Relaxed surfaces of Ga2O3 (P-3m1)

Miller indices refer to the conventional cell with roughly a = 3.0 Å, c = 20.5 Å. A slab's termination, or an adsorbate's site, needn't be the most stable one. Unless it was free, the lattice is the bulk crystal's, which may come from another functional.

A (0001) slab (6 Ga and 9 O atoms), relaxed in r2SCAN+rVV10 with the first 7 atoms held:
15
Lattice="3.0227 0 0 -1.5113 2.6177 0 0 0 31.7964" pbc="T T F"
O 1.511 0.873 11.421
O 0 1.745 13.818
Ga 1.511 0.873 14.511
O 0 0 15.898
Ga 0 1.745 17.285
O 1.511 0.873 17.978
O 0 1.745 20.376
O 1.511 0.873 6.965
Ga 0 0 7.674
O 0 1.745 8.971
Ga 0 1.745 10.748
Ga 1.511 0.873 21.048
O 1.511 0.873 22.825
Ga 0 0 24.122
O 0 1.745 24.832

A (0001) slab (12 Ga and 18 O atoms), relaxed in r2SCAN+rVV10 with the first 16 atoms held:
30
Lattice="3.0227 0 0 -1.5113 2.6177 0 0 0 52.2848" pbc="T T F"
O 0 0 15.898
Ga 0 1.745 17.285
O 1.511 0.873 17.978
O 0 1.745 20.376
Ga 1.511 0.873 21.046
O 1.511 0.873 22.823
Ga 0 0 24.118
O 0 1.745 24.826
O 1.511 0.873 27.458
Ga 0 0 28.167
O 0 1.745 29.462
Ga 0 1.745 31.238
O 1.511 0.873 31.909
O 0 1.745 34.306
Ga 1.511 0.873 34.999
O 0 0 36.387
O 1.511 0.873 6.964
Ga 0 0 7.674
O 0 1.745 8.969
Ga 0 1.745 10.746
O 1.511 0.873 11.417
O 0 1.745 13.817
Ga 1.511 0.873 14.51
Ga 0 1.745 37.774
O 1.511 0.873 38.468
O 0 1.745 40.868
Ga 1.511 0.873 41.539
O 1.511 0.873 43.315
Ga 0 0 44.611
O 0 1.745 45.321
